In3VO7 (R3m)

This crystal was derived from Ga3VO7 (R3m; itself a constructed crystal) by replacing Ga by In.

How was it computed?
The geometry is from HSE06 (VASP, 520 eV cutoff) under symmetry constraints. Values from r2SCAN (VASP) and the machine-learned potential PET-MAD-S 1.6 follow a separate relaxation.

Computing times, on virtual CPUs of a shared AMD EPYC server
Method | k-points | One run
HSE06 (VASP) | 3×3×3 | 7.2 min on 16 CPUs
r2SCAN (VASP) | 5×5×5 | 4.7 min on 1 CPU
SCAN (VASP) | 5×5×5 | 7 min on 1 CPU
SCAN+rVV10 (VASP) | 5×5×5 | 6.6 min on 1 CPU
r2SCAN50 (VASP) | 3×3×3 | 5.2 min on 16 CPUs
G0W0@r2SCAN (VASP) | 4×4×4 | 46 min on 16 CPUs
G0W0+BSE (VASP) | 5×5×5 | 12 min on 16 CPUs
PET-MAD-S 1.6 | n/a | under 1 s on 1 CPU
One run is the wall time to compute the 11-atom cell from scratch, at fixed geometry with those k-points, plus any analysis of its bands, orbitals and charges, which differs between methods. Semilocal runs correct the energies, forces and stresses of HSE06 (VASP) for a coarse k-mesh, and a single run's time leaves them out. The time of a method with +BSE in its name includes its semilocal bands and screening, but not the run whose gap it borrows.

The HSE06 k-mesh is coarse, which can put its gap about 0.05 eV off.

What does the calculation predict?
Band gap (eV): HSE06 gives 4.27, r2SCAN gives 3.16
Formation energy (eV/atom): HSE06 gives −1.907, r2SCAN gives −2.049
Volume per atom (Å³): HSE06 gives 14.83, r2SCAN gives 14.83, PET-MAD-S 1.6 gives 14.75
Bulk modulus (GPa): PET-MAD-S 1.6 gives 103
Harmonic-mean electron mass (m_e): HSE06 gives 0.683, r2SCAN gives 0.694
Harmonic-mean hole mass (m_e): HSE06 gives 1.94, r2SCAN gives 2.45

In HSE06 the gap is indirect; the conduction edge is mainly In s and O s. r2SCAN50 typically makes a semiconductor's gap 2.2 eV too wide. The hybrid r2SCAN50 in the program VASP disagrees on the band gap, giving 7.63 eV. Excitons were added by the Bethe-Salpeter equation (G0W0+BSE, in VASP), on PBEsol bands moved rigidly to the gap of G0W0@r2SCAN. In tests, such excitons' binding energies lay up to 35% above those of published calculations. The ions are held still. In a polar crystal their screening weakens the real binding, at times severalfold if it is well under 1 eV. The equation's k-mesh and limited bands can put its refractive index 5% off, or 10% near the absorption edge. Too narrow a borrowed gap puts the excitons too low by as much, and an index too high. In G0W0+BSE, the lowest direct exciton's binding energy is 0.83 eV and the mean refractive index at 589 nm is 2.08. The binding energy counts from the smallest direct gap, and that exciton is dark or weak.

What is known of its stability?
At 0 K, PET-MAD-S 1.6 finds no imaginary vibration at the zone centre.

Where are the atoms?
The crystal is trigonal, R3m (No. 160, hexagonal axes), with a = 8.667 Å, c = 7.524 Å. Its sites are O 3a (0, 0, 0.164), 9b (0.4111, 0.2056, 0.229), 9b (0.1056, 0.2112, 0.473); V 3a (0, 0, 0.402); In 9b (0.2582, 0.1291, 0.004). V has 4 O at 1.67 to 1.79 Å; In has 5 O at 2.05 to 2.28 Å.